Relaxed surfaces of TeLi4ZnO6 (C2/m)

Miller indices refer to the conventional cell with roughly a = 5.2 Å, b = 8.8 Å, c = 5.2 Å, beta = 107.3°. A slab's termination, or an adsorbate's site, needn't be the most stable one. Unless it was free, the lattice is the bulk crystal's, which may come from another functional.

A (010) slab (12 Li, 18 O, 3 Te and 3 Zn atoms), relaxed in r2SCAN:
36
Lattice="5.0768 0 0 1.6369 4.8264 0 0 0 26.182" pbc="T T F"
Li 0 0 7.318
O 1.637 1.271 7.304
Li 3.357 2.413 7.323
O 5.077 3.556 7.304
Zn 2.538 0 8.61
O 4.329 1.281 8.603
Te 0.818 2.413 8.612
O 2.384 3.545 8.603
O 1.636 1.301 9.991
O 5.077 3.525 9.991
Li 0 0 10.134
Li 3.357 2.413 10.165
Li 2.538 0 11.583
Li 0.818 2.413 11.592
O 4.246 1.123 11.737
O 2.468 3.703 11.737
Te 0 0 13.091
O 1.549 1.127 13.091
Zn 3.357 2.413 13.091
O 5.165 3.7 13.091
O 4.246 1.123 14.445
O 2.468 3.703 14.445
Li 2.538 0 14.599
Li 0.818 2.413 14.59
Li 0 0 16.048
Li 3.357 2.413 16.017
O 1.636 1.301 16.191
O 5.077 3.525 16.191
Zn 2.538 0 17.572
O 4.329 1.281 17.579
Te 0.818 2.413 17.57
O 2.384 3.545 17.579
Li 0 0 18.864
O 1.637 1.271 18.878
Li 3.357 2.413 18.859
O 5.077 3.556 18.878

A (11-1) slab (12 Li, 18 O, 3 Te and 3 Zn atoms), relaxed in r2SCAN:
36
Lattice="5.1386 0 0 1.7187 5.6721 0 0 0 25.2415" pbc="T T F"
O 1.547 2.632 7.186
Li 5.055 1.754 7.693
Li 5.734 4.254 7.718
O 3.333 0.671 8.274
O 4.083 3.381 8.292
Te 2.49 2.368 8.767
Zn 3.478 5.173 9.041
O 0.945 1.319 9.438
O 1.746 4.087 9.406
Li 4.289 0.339 10.073
Li 5.05 3.093 10.144
O 3.265 2.141 10.551
O 4.28 4.912 10.891
Li 2.48 3.88 11.347
Li 1.667 1.137 11.353
O 4.898 0.014 12.041
O 5.83 2.999 12.068
Zn 4.195 1.861 12.621
Te 5.055 4.697 12.621
O 2.56 0.722 13.174
O 3.493 3.707 13.2
Li 1.585 2.584 13.889
Li 2.49 5.513 13.894
O 5.829 4.481 14.35
O 5.125 1.58 14.691
Li 3.34 0.628 15.097
Li 4.102 3.382 15.169
O 2.307 2.402 15.803
O 3.225 5.306 15.836
Zn 1.493 4.22 16.201
Te 0.762 1.353 16.475
O 4.308 0.34 16.949
O 5.058 3.05 16.967
Li 3.336 1.967 17.549
Li 4.375 5.14 17.523
O 1.705 1.09 18.055
